Relaxed structures from a DFT study of ClF3 adsorbed on hydroxylated rutile SnO2(110), with 4.7 terminal OH and 4.7 bridging OH per nm²

They can include metastable forms and reference structures, such as a clean host or a free molecule. Learned potentials proposed many of the starting structures, and made any amorphous part.

A slab (ClF3H24O108Sn48), relaxed in r2SCAN+rVV10 with the first 90 atoms held:
184
Lattice="11.7086 0 0 4.0184 10.9974 0 0 0 36" pbc="T T F"
H 0.828 0.143 5.003
H 3.453 1.976 5.006
H 6.062 3.806 5
H 8.692 5.643 5.003
H 11.317 7.475 5.007
H 13.927 9.304 5.001
O 2.922 1.295 5.444
O 5.537 3.125 5.444
O 8.164 4.962 5.444
O 10.786 6.794 5.445
O 13.402 8.622 5.445
O 4.319 10.459 5.444
H 6.565 1.755 5.693
H 9.187 3.588 5.692
H 11.807 5.422 5.694
H 2.718 7.256 5.695
H 5.341 9.089 5.694
H 7.963 10.921 5.693
O 7.095 1.01 6.107
O 9.716 2.843 6.107
O 12.337 4.676 6.109
O 3.249 6.51 6.108
O 5.871 8.343 6.108
O 8.492 10.176 6.108
O 9.669 0.12 7.24
O 12.29 1.953 7.241
O 3.202 3.786 7.242
O 5.824 5.619 7.24
O 8.445 7.452 7.241
O 11.066 9.284 7.242
Sn 2.659 1.777 7.392
Sn 5.279 3.61 7.392
Sn 7.901 5.443 7.391
Sn 10.522 7.275 7.392
Sn 13.143 9.109 7.392
Sn 4.056 10.942 7.392
Sn 8.5 1.793 7.465
Sn 11.122 3.626 7.466
Sn 2.034 5.459 7.466
Sn 4.655 7.292 7.465
Sn 7.277 9.125 7.465
Sn 9.898 10.958 7.466
O 4.719 1.633 7.638
O 7.339 3.466 7.635
O 9.961 5.299 7.638
O 12.582 7.132 7.638
O 3.494 8.965 7.635
O 6.116 10.798 7.637
O 7.262 0.776 8.745
O 9.883 2.609 8.745
O 12.504 4.442 8.746
O 3.417 6.274 8.745
O 6.038 8.107 8.745
O 8.659 9.94 8.746
O 11.658 0.071 9.449
O 2.571 1.904 9.449
O 5.192 3.738 9.449
O 7.813 5.571 9.449
O 10.434 7.403 9.45
O 13.056 9.236 9.45
Sn 1.314 0.911 10.747
O 5.114 1.058 10.712
Sn 3.936 2.744 10.747
O 7.735 2.891 10.712
Sn 6.556 4.577 10.747
O 10.356 4.724 10.713
Sn 9.178 6.41 10.747
O 12.977 6.557 10.713
Sn 11.799 8.243 10.747
O 3.89 8.39 10.713
Sn 14.42 10.076 10.748
O 6.511 10.223 10.714
Sn 7.173 0.904 10.802
Sn 9.794 2.737 10.802
Sn 12.415 4.57 10.802
Sn 3.328 6.403 10.802
Sn 5.949 8.236 10.802
Sn 8.57 10.069 10.803
O 9.226 0.759 10.857
O 11.847 2.592 10.857
O 2.76 4.425 10.857
O 5.381 6.258 10.858
O 8.002 8.091 10.858
O 10.623 9.924 10.857
O 2.657 1.782 12.054
O 5.278 3.615 12.054
O 7.899 5.448 12.054
O 10.52 7.28 12.055
O 13.141 9.114 12.055
O 4.054 10.947 12.054
O 7.126 0.974 12.842
O 9.755 2.808 12.849
O 12.365 4.637 12.849
O 3.28 6.474 12.848
O 5.899 8.305 12.848
O 8.52 10.134 12.845
O 9.643 0.165 14.043
O 5.799 5.663 14.048
O 11.038 9.33 14.046
Sn 5.844 0.011 14.14
Sn 11.697 0.018 14.102
Sn 8.473 1.847 14.139
Sn 2.61 1.852 14.103
O 12.263 1.998 14.059
Sn 5.233 3.683 14.102
O 3.179 3.828 14.053
Sn 7.849 5.515 14.107
Sn 10.471 7.348 14.099
O 8.416 7.494 14.056
Sn 13.094 9.183 14.101
O 4.669 1.694 14.181
O 7.292 3.527 14.183
Sn 11.086 3.68 14.169
O 9.906 5.362 14.184
Sn 13.709 5.51 14.154
O 12.531 7.198 14.189
Sn 4.622 7.344 14.16
O 3.444 9.03 14.185
Sn 7.24 9.176 14.151
O 6.064 10.864 14.19
O 7.208 0.866 15.435
O 3.368 6.346 15.448
O 8.601 10.032 15.445
O 9.808 2.685 15.466
O 12.45 4.522 15.451
O 5.988 8.197 15.455
O 11.611 0.142 16.16
O 2.545 1.958 16.165
O 5.176 3.778 16.154
O 7.764 5.605 16.171
O 10.383 7.467 16.151
O 13.004 9.321 16.154
O 10.299 4.779 17.235
O 3.838 8.453 17.24
O 5.09 1.122 17.319
O 12.938 6.623 17.26
O 6.481 10.293 17.308
Sn 1.284 0.961 17.439
Sn 3.906 2.807 17.447
O 7.674 2.913 17.419
Sn 9.146 6.451 17.436
Sn 11.774 8.278 17.429
Sn 14.393 10.116 17.442
Sn 7.133 0.945 17.47
Sn 9.755 2.807 17.533
Sn 6.514 4.621 17.476
Sn 12.36 4.65 17.512
Sn 3.287 6.47 17.509
Sn 5.897 8.313 17.517
Sn 8.529 10.131 17.496
O 11.83 2.631 17.637
O 2.713 4.473 17.623
O 5.365 6.316 17.634
O 10.604 9.95 17.598
O 9.194 0.795 17.688
O 7.98 8.134 17.66
O 2.681 1.756 18.804
O 5.242 3.643 18.75
O 7.925 5.43 18.81
O 10.553 7.239 18.785
O 13.169 9.07 18.791
O 4.088 10.906 18.794
H 3.203 1.04 19.247
H 11.088 6.485 19.199
H 13.695 8.329 19.218
H 4.621 10.156 19.208
H 8.445 4.71 19.262
O 12.061 5.132 19.445
O 3.08 7.01 19.444
O 9.638 3.371 19.468
O 5.604 8.785 19.458
O 8.422 10.63 19.472
O 6.869 0.877 19.577
H 6.016 0.409 19.765
H 11.483 4.466 19.85
H 5.022 8.12 19.859
H 2.754 6.281 19.989
H 8.03 9.929 20.009
H 6.891 1.763 20.075
H 9.193 2.755 20.062
F 7.023 3.058 20.74
Cl 5.198 3.774 20.73
F 3.59 4.371 20.665
F 5.187 3.867 22.431

A slab (ClF3H24O108Sn48), relaxed in r2SCAN+rVV10 with the first 90 atoms held:
184
Lattice="11.7086 0 0 4.0184 10.9974 0 0 0 36" pbc="T T F"
H 0.828 0.143 5.003
H 3.453 1.976 5.006
H 6.062 3.806 5
H 8.692 5.643 5.003
H 11.317 7.475 5.007
H 13.927 9.304 5.001
O 2.922 1.295 5.444
O 5.537 3.125 5.444
O 8.164 4.962 5.444
O 10.786 6.794 5.445
O 13.402 8.622 5.445
O 4.319 10.459 5.444
H 6.565 1.755 5.693
H 9.187 3.588 5.692
H 11.807 5.422 5.694
H 2.718 7.256 5.695
H 5.341 9.089 5.694
H 7.963 10.921 5.693
O 7.095 1.01 6.107
O 9.716 2.843 6.107
O 12.337 4.676 6.109
O 3.249 6.51 6.108
O 5.871 8.343 6.108
O 8.492 10.176 6.108
O 9.669 0.12 7.24
O 12.29 1.953 7.241
O 3.202 3.786 7.242
O 5.824 5.619 7.24
O 8.445 7.452 7.241
O 11.066 9.284 7.242
Sn 2.659 1.777 7.392
Sn 5.279 3.61 7.392
Sn 7.901 5.443 7.391
Sn 10.522 7.275 7.392
Sn 13.143 9.109 7.392
Sn 4.056 10.942 7.392
Sn 8.5 1.793 7.465
Sn 11.122 3.626 7.466
Sn 2.034 5.459 7.466
Sn 4.655 7.292 7.465
Sn 7.277 9.125 7.465
Sn 9.898 10.958 7.466
O 4.719 1.633 7.638
O 7.339 3.466 7.635
O 9.961 5.299 7.638
O 12.582 7.132 7.638
O 3.494 8.965 7.635
O 6.116 10.798 7.637
O 7.262 0.776 8.745
O 9.883 2.609 8.745
O 12.504 4.442 8.746
O 3.417 6.274 8.745
O 6.038 8.107 8.745
O 8.659 9.94 8.746
O 11.658 0.071 9.449
O 2.571 1.904 9.449
O 5.192 3.738 9.449
O 7.813 5.571 9.449
O 10.434 7.403 9.45
O 13.056 9.236 9.45
Sn 1.314 0.911 10.747
O 5.114 1.058 10.712
Sn 3.936 2.744 10.747
O 7.735 2.891 10.712
Sn 6.556 4.577 10.747
O 10.356 4.724 10.713
Sn 9.178 6.41 10.747
O 12.977 6.557 10.713
Sn 11.799 8.243 10.747
O 3.89 8.39 10.713
Sn 14.42 10.076 10.748
O 6.511 10.223 10.714
Sn 7.173 0.904 10.802
Sn 9.794 2.737 10.802
Sn 12.415 4.57 10.802
Sn 3.328 6.403 10.802
Sn 5.949 8.236 10.802
Sn 8.57 10.069 10.803
O 9.226 0.759 10.857
O 11.847 2.592 10.857
O 2.76 4.425 10.857
O 5.381 6.258 10.858
O 8.002 8.091 10.858
O 10.623 9.924 10.857
O 2.657 1.782 12.054
O 5.278 3.615 12.054
O 7.899 5.448 12.054
O 10.52 7.28 12.055
O 13.141 9.114 12.055
O 4.054 10.947 12.054
O 7.126 0.976 12.847
O 9.743 2.807 12.848
O 12.364 4.642 12.846
O 3.277 6.477 12.846
O 5.902 8.309 12.85
O 8.52 10.137 12.849
O 9.643 0.165 14.047
O 12.262 1.998 14.045
O 3.175 3.833 14.042
O 5.797 5.664 14.041
O 8.415 7.496 14.049
O 11.042 9.328 14.05
Sn 11.695 0.02 14.101
Sn 2.608 1.853 14.1
Sn 5.229 3.686 14.101
Sn 7.849 5.518 14.1
Sn 13.709 5.513 14.149
Sn 4.624 7.346 14.148
Sn 10.47 7.351 14.099
Sn 13.094 9.185 14.102
Sn 5.846 0.013 14.151
O 4.667 1.7 14.188
Sn 8.467 1.847 14.159
O 7.288 3.532 14.188
Sn 11.085 3.678 14.151
O 9.907 5.364 14.189
O 12.531 7.198 14.191
O 3.443 9.03 14.195
Sn 7.24 9.178 14.166
O 6.063 10.863 14.184
O 7.214 0.845 15.449
O 12.446 4.526 15.445
O 3.366 6.36 15.447
O 8.615 10.012 15.449
O 9.835 2.688 15.457
O 5.972 8.18 15.463
O 11.608 0.137 16.158
O 2.52 1.981 16.151
O 5.14 3.821 16.156
O 7.76 5.644 16.157
O 10.388 7.466 16.154
O 13.018 9.305 16.166
O 7.687 2.95 17.249
O 6.461 10.287 17.215
O 5.068 1.121 17.252
O 10.315 4.79 17.287
O 12.934 6.629 17.273
O 3.828 8.434 17.349
Sn 1.287 0.958 17.433
Sn 3.906 2.788 17.438
Sn 6.528 4.622 17.438
Sn 9.142 6.458 17.439
Sn 11.76 8.295 17.427
Sn 14.392 10.13 17.448
Sn 7.124 0.976 17.506
Sn 9.744 2.81 17.52
Sn 12.369 4.637 17.497
Sn 3.283 6.457 17.496
Sn 5.905 8.314 17.528
Sn 8.516 10.145 17.506
O 2.734 4.459 17.605
O 7.982 8.13 17.641
O 9.202 0.799 17.659
O 11.825 2.637 17.667
O 5.348 6.301 17.7
O 10.596 9.966 17.654
O 2.689 1.738 18.783
O 5.324 3.563 18.782
O 7.93 5.406 18.792
O 10.545 7.256 18.793
O 13.143 9.104 18.808
O 4.091 10.909 18.794
H 3.223 0.995 19.205
H 5.849 2.819 19.21
H 8.458 4.66 19.213
H 11.066 6.522 19.223
H 4.633 10.172 19.22
H 13.637 8.402 19.288
O 12.192 5.197 19.442
O 5.736 8.912 19.439
O 8.236 10.623 19.445
O 6.871 1.465 19.452
O 9.453 3.283 19.458
O 2.886 6.708 19.512
H 13.806 6.143 19.689
H 7.635 9.969 19.839
H 6.36 0.786 19.915
H 8.905 2.609 19.885
H 11.898 4.484 20.023
H 5.535 8.197 20.072
F 3.156 4.17 20.703
Cl 4.218 5.533 20.915
F 5.345 6.92 21.191
F 5.179 4.613 21.908

A slab (ClF3H24O108Sn48), relaxed in r2SCAN+rVV10 with the first 90 atoms held:
184
Lattice="11.7086 0 0 4.0184 10.9974 0 0 0 36" pbc="T T F"
H 0.828 0.143 5.003
H 3.453 1.976 5.006
H 6.062 3.806 5
H 8.692 5.643 5.003
H 11.317 7.475 5.007
H 13.927 9.304 5.001
O 2.922 1.295 5.444
O 5.537 3.125 5.444
O 8.164 4.962 5.444
O 10.786 6.794 5.445
O 13.402 8.622 5.445
O 4.319 10.459 5.444
H 6.565 1.755 5.693
H 9.187 3.588 5.692
H 11.807 5.422 5.694
H 2.718 7.256 5.695
H 5.341 9.089 5.694
H 7.963 10.921 5.693
O 7.095 1.01 6.107
O 9.716 2.843 6.107
O 12.337 4.676 6.109
O 3.249 6.51 6.108
O 5.871 8.343 6.108
O 8.492 10.176 6.108
O 9.669 0.12 7.24
O 12.29 1.953 7.241
O 3.202 3.786 7.242
O 5.824 5.619 7.24
O 8.445 7.452 7.241
O 11.066 9.284 7.242
Sn 2.659 1.777 7.392
Sn 5.279 3.61 7.392
Sn 7.901 5.443 7.391
Sn 10.522 7.275 7.392
Sn 13.143 9.109 7.392
Sn 4.056 10.942 7.392
Sn 8.5 1.793 7.465
Sn 11.122 3.626 7.466
Sn 2.034 5.459 7.466
Sn 4.655 7.292 7.465
Sn 7.277 9.125 7.465
Sn 9.898 10.958 7.466
O 4.719 1.633 7.638
O 7.339 3.466 7.635
O 9.961 5.299 7.638
O 12.582 7.132 7.638
O 3.494 8.965 7.635
O 6.116 10.798 7.637
O 7.262 0.776 8.745
O 9.883 2.609 8.745
O 12.504 4.442 8.746
O 3.417 6.274 8.745
O 6.038 8.107 8.745
O 8.659 9.94 8.746
O 11.658 0.071 9.449
O 2.571 1.904 9.449
O 5.192 3.738 9.449
O 7.813 5.571 9.449
O 10.434 7.403 9.45
O 13.056 9.236 9.45
Sn 1.314 0.911 10.747
O 5.114 1.058 10.712
Sn 3.936 2.744 10.747
O 7.735 2.891 10.712
Sn 6.556 4.577 10.747
O 10.356 4.724 10.713
Sn 9.178 6.41 10.747
O 12.977 6.557 10.713
Sn 11.799 8.243 10.747
O 3.89 8.39 10.713
Sn 14.42 10.076 10.748
O 6.511 10.223 10.714
Sn 7.173 0.904 10.802
Sn 9.794 2.737 10.802
Sn 12.415 4.57 10.802
Sn 3.328 6.403 10.802
Sn 5.949 8.236 10.802
Sn 8.57 10.069 10.803
O 9.226 0.759 10.857
O 11.847 2.592 10.857
O 2.76 4.425 10.857
O 5.381 6.258 10.858
O 8.002 8.091 10.858
O 10.623 9.924 10.857
O 2.657 1.782 12.054
O 5.278 3.615 12.054
O 7.899 5.448 12.054
O 10.52 7.28 12.055
O 13.141 9.114 12.055
O 4.054 10.947 12.054
O 7.127 0.972 12.847
O 9.746 2.804 12.846
O 12.369 4.638 12.846
O 3.28 6.472 12.848
O 5.904 8.304 12.85
O 8.521 10.134 12.847
O 3.176 3.832 14.05
O 5.798 5.663 14.045
Sn 11.696 0.016 14.104
O 9.645 0.162 14.052
Sn 2.609 1.849 14.097
O 12.262 1.995 14.054
Sn 5.232 3.683 14.1
Sn 11.086 3.678 14.149
Sn 7.851 5.515 14.101
Sn 4.624 7.342 14.149
Sn 10.472 7.349 14.099
O 8.416 7.495 14.057
Sn 13.097 9.181 14.105
O 11.044 9.326 14.057
Sn 5.846 0.011 14.152
O 4.668 1.698 14.184
Sn 8.469 1.845 14.157
O 7.29 3.529 14.183
O 9.908 5.363 14.183
Sn 13.711 5.512 14.153
O 12.533 7.195 14.188
O 3.446 9.027 14.19
Sn 7.238 9.176 14.163
O 6.062 10.86 14.178
O 7.215 0.847 15.447
O 12.441 4.535 15.446
O 8.605 10.017 15.442
O 9.831 2.695 15.452
O 3.36 6.372 15.456
O 5.962 8.188 15.465
O 2.524 1.962 16.145
O 11.616 0.109 16.167
O 5.15 3.816 16.153
O 7.768 5.63 16.159
O 10.406 7.447 16.156
O 13.04 9.28 16.167
O 5.073 1.119 17.246
O 6.456 10.28 17.227
O 7.686 2.946 17.263
O 10.32 4.787 17.29
O 12.951 6.625 17.331
Sn 1.289 0.954 17.432
Sn 3.912 2.778 17.421
Sn 6.53 4.616 17.445
Sn 9.149 6.452 17.436
Sn 11.763 8.293 17.432
O 3.828 8.42 17.439
Sn 7.131 0.963 17.506
Sn 9.745 2.809 17.513
Sn 12.372 4.63 17.498
Sn 3.292 6.441 17.512
Sn 5.915 8.303 17.53
Sn 8.515 10.144 17.499
Sn 14.389 10.123 17.465
O 9.213 0.81 17.634
O 11.825 2.626 17.649
O 2.732 4.439 17.572
O 7.993 8.126 17.621
O 10.578 9.959 17.616
O 5.361 6.297 17.677
O 2.694 1.738 18.782
O 5.305 3.567 18.787
O 7.935 5.408 18.796
O 10.548 7.252 18.798
O 13.059 9.206 18.754
O 4.092 10.914 18.811
H 3.232 0.989 19.193
H 5.83 2.826 19.211
H 8.465 4.664 19.217
H 11.072 6.538 19.245
H 4.623 10.197 19.254
O 8.238 10.627 19.438
O 6.876 1.443 19.451
O 9.483 3.288 19.458
O 12.211 5.101 19.464
O 5.83 8.874 19.459
O 3.043 6.344 19.563
H 13.203 8.86 19.683
H 2.204 5.871 19.767
H 7.632 9.972 19.825
H 6.367 0.76 19.91
H 8.953 2.61 19.901
H 11.766 4.405 19.966
H 5.701 8.15 20.091
F 13.32 8.219 21.042
Cl 3.365 7.564 21.167
F 5.003 6.947 21.27
F 3.641 8.567 22.503
